Relaxed surfaces of SrCaYRuO6 (P21)

Miller indices refer to the conventional cell with roughly a = 5.7 Å, b = 5.8 Å, c = 9.8 Å, beta = 124.7°. A slab's termination, or an adsorbate's site, needn't be the most stable one. Unless it was free, the lattice is the bulk crystal's, which may come from another functional.

A (001) slab (4 Ca, 24 O, 4 Ru, 4 Sr and 4 Y atoms), relaxed in r2SCAN with the first 15 atoms held:
40
Lattice="5.648 0 0 0 5.7962 0 0 0 30.1251" pbc="T T F"
O 3.877 2.762 12.018
O 5.396 4.499 13.531
O 0.269 1.782 13.583
Ru 4.358 2.892 13.929
Y 1.526 5.778 13.916
O 2.773 3.983 14.323
O 3.306 1.273 14.35
O 4.932 3.119 15.775
Ca 1.582 2.583 15.893
Ca 4.286 5.481 15.907
O 0.936 0.221 16.026
O 2.562 4.171 17.45
O 3.095 1.085 17.477
Y 4.341 2.88 17.884
Ru 1.509 5.791 17.872
O 4.869 3.203 7.738
O 0.999 0.224 7.918
Ca 1.293 2.533 8.068
Ca 4.478 5.394 8.071
O 3.104 1.009 9.402
O 2.461 4.116 9.394
Y 4.251 2.847 9.773
Ru 1.479 5.771 9.757
O 0.461 1.644 10.119
O 5.505 4.726 10.109
O 1.919 5.664 11.703
Sr 4.386 0.25 11.882
Sr 1.411 3.152 11.87
O 5.601 4.682 18.23
O 0.475 1.601 18.273
O 1.956 5.688 19.834
Sr 4.443 0.162 20.047
O 3.959 2.858 20.017
Sr 1.458 3.113 20.029
O 0.168 1.678 21.64
O 5.612 4.384 21.666
Ru 4.326 2.934 21.828
Y 1.587 0.061 22.018
O 3.227 1.459 22.204
O 2.967 4.157 22.199

A (10-1) slab (4 Ca, 24 O, 4 Ru, 4 Sr and 4 Y atoms), relaxed in r2SCAN:
40
Lattice="5.7962 0 0 0 8.0748 0 0 0 26.345" pbc="T T F"
O 2.182 6.12 7.991
O 1.699 1.927 8.146
O 5.431 0.163 8.394
Sr 3.03 4.008 8.797
Y 0.295 6.151 8.831
Ca 3.083 8.034 8.794
Ru 0.088 1.907 9.031
O 5.758 3.907 9.079
O 4.042 1.858 9.868
O 4.107 6.432 10.277
O 0.809 1.684 10.728
O 1.242 6.553 10.725
O 2.68 4.224 11.233
Y 2.865 2.044 11.722
Sr 0.123 4.093 11.742
Ru 2.872 6.107 11.754
Ca 5.452 7.942 11.793
O 3.082 7.99 12.28
O 4.421 5.716 12.879
O 4.577 2.393 13.057
O 1.679 5.759 13.29
O 1.523 2.435 13.468
O 0.183 0.161 14.065
Ca 2.554 0.209 14.552
Ru 5.77 2.044 14.593
Sr 3.021 4.059 14.604
Y 5.763 6.107 14.625
O 5.579 3.927 15.114
O 4.14 1.598 15.621
O 3.706 6.467 15.619
O 1.208 1.718 16.07
O 1.143 6.292 16.479
O 2.86 4.244 17.267
Ru 2.985 6.245 17.316
Y 3.192 2 17.515
Ca 0.183 0.117 17.552
Sr 0.13 4.143 17.55
O 2.531 7.988 17.953
O 4.596 6.225 18.201
O 5.079 2.031 18.355

A (001) slab (4 Ca, 24 O, 4 Ru, 4 Sr and 4 Y atoms), relaxed in r2SCAN with the first 15 atoms held:
40
Lattice="5.648 0 0 0 5.7962 0 0 0 30.0359" pbc="T T F"
Ru 1.454 5.791 12.04
Y 4.287 2.88 12.053
O 0.416 1.601 12.437
O 5.543 4.68 12.386
O 1.936 5.66 13.951
Sr 4.392 0.246 14.108
Sr 1.42 3.144 14.104
O 3.877 2.762 14.261
O 0.269 1.782 15.826
O 5.396 4.499 15.775
Ru 4.358 2.892 16.172
Y 1.526 5.778 16.159
O 3.306 1.273 16.594
O 2.773 3.983 16.566
O 4.932 3.119 18.018
O 5.311 4.459 7.727
O 0.15 1.768 7.835
Y 1.418 5.729 8.059
Ru 4.386 2.907 8.263
O 3.149 1.382 8.558
O 2.798 4.083 8.585
Ca 1.603 2.579 9.989
O 4.961 3.159 9.999
Ca 4.189 5.544 9.982
O 0.906 0.183 10.145
O 3.036 1.098 11.632
O 2.513 4.178 11.638
Ca 1.565 2.578 18.125
Ca 4.312 5.48 18.139
O 0.966 0.215 18.269
O 3.136 1.009 19.798
O 2.486 4.104 19.779
Ru 1.48 5.787 20.15
Y 4.343 2.888 20.153
O 5.516 4.736 20.432
O 0.499 1.634 20.488
Sr 4.257 0.269 22.031
Sr 1.585 3.16 22.045
O 1.856 5.632 22.054
O 3.937 2.709 22.296

A (11-1) slab (6 Ca, 36 O, 6 Ru, 6 Sr and 6 Y atoms), relaxed in r2SCAN with the first 20 atoms held:
60
Lattice="8.0748 0 0 0.0384 8.0929 0 0 0 26.3503" pbc="T T F"
Ca 0.074 2.931 11.745
Ca 0.08 7.061 11.831
O 1.636 1.089 11.861
O 5.781 4.42 11.867
O 2.393 4.409 12.115
Sr 4.121 6.565 12.127
O 6.585 1.116 12.159
Sr 4.108 2.622 12.233
O 4.257 0.46 13.619
O 1.643 6.599 13.634
O 6.593 6.897 13.669
O 0.208 4.149 13.765
Y 2.051 0.671 14.005
Ru 6.171 0.693 14.045
Ru 2.058 4.703 14.008
Y 6.177 4.743 14.031
O 3.972 5.123 14.252
O 5.836 2.578 14.389
O 2.448 2.826 14.384
O 8.02 0.922 14.605
O 5.556 0.651 7.831
O 1.6 5.009 7.831
O 2.267 0.424 8.054
Sr 3.888 2.388 8.053
Ca 8.081 3.405 8.066
O 6.563 5.179 8.08
Ca 0.231 6.741 8.157
Sr 4.191 6.79 8.165
O 4.285 4.488 9.466
O 1.591 2.627 9.573
O 6.613 2.953 9.713
O 0.137 0.197 9.778
Ru 2.002 0.73 9.945
Y 6.107 0.81 9.919
Y 2.15 4.77 9.953
Ru 6.143 4.83 9.965
O 3.893 1.202 10.197
O 5.749 6.714 10.246
O 2.459 6.94 10.27
O 8.043 5.15 10.39
Ca 0.102 6.933 15.864
O 5.82 0.252 15.953
Ca 0.071 2.796 16.031
O 1.678 5.041 15.951
O 2.377 0.208 16.085
O 6.611 5.097 16.155
Sr 4.129 2.518 16.254
Sr 4.144 6.574 16.352
O 1.866 2.498 17.596
O 6.337 2.759 17.605
O 0.195 0.372 17.681
O 4.238 4.5 17.729
Ru 2.1 0.563 17.872
Ru 6.206 4.697 17.932
Y 6.158 0.595 18.093
Y 2.014 4.668 18.09
O 3.947 0.863 18.208
O 5.914 6.509 18.333
O 2.31 6.84 18.319
O 7.956 4.703 18.538

A (010) slab (4 Ca, 24 O, 4 Ru, 4 Sr and 4 Y atoms), relaxed in r2SCAN with the first 16 atoms held:
40
Lattice="5.648 0 0 -0.0549 8.0746 0 0 0 26.6649" pbc="T T F"
Ca 4.121 8.067 11.58
O 1.826 4.193 11.759
Y 1.416 1.984 11.877
Ru 1.345 6.103 11.89
Sr 4.283 4.035 12.141
O 0.771 7.949 12.116
O 2.93 6.497 12.98
O 3.196 1.55 13.169
O 0.307 5.706 13.496
O 0.16 2.317 13.678
Ca 1.472 0.007 14.478
O 3.767 3.882 14.657
Ru 4.249 1.971 14.788
Y 4.177 6.091 14.775
O 4.822 0.126 15.014
Sr 1.311 4.04 15.039
O 0.586 6.108 8.032
O 0.203 2.125 8.091
O 3.839 3.876 8.827
Ca 1.239 -0.001 8.917
Y 4.343 6.035 8.886
Ru 4.327 2.043 9.106
O 4.534 0.123 9.162
Sr 1.375 4.106 9.152
O 2.53 1.713 9.964
O 2.428 6.507 10.313
O 5.155 2.224 10.748
O 5.39 5.781 10.777
O 2.608 1.577 15.838
O 2.252 6.408 15.877
O 5.306 2.369 16.365
O 5.351 5.812 16.649
Ca 4.298 0.095 17.434
Ru 1.462 6.16 17.546
O 1.651 4.192 17.638
Y 1.595 1.921 17.739
Sr 4.172 4.079 17.946
O 0.83 7.914 17.933
O 3.028 6.36 18.483
O 3.475 1.863 18.586
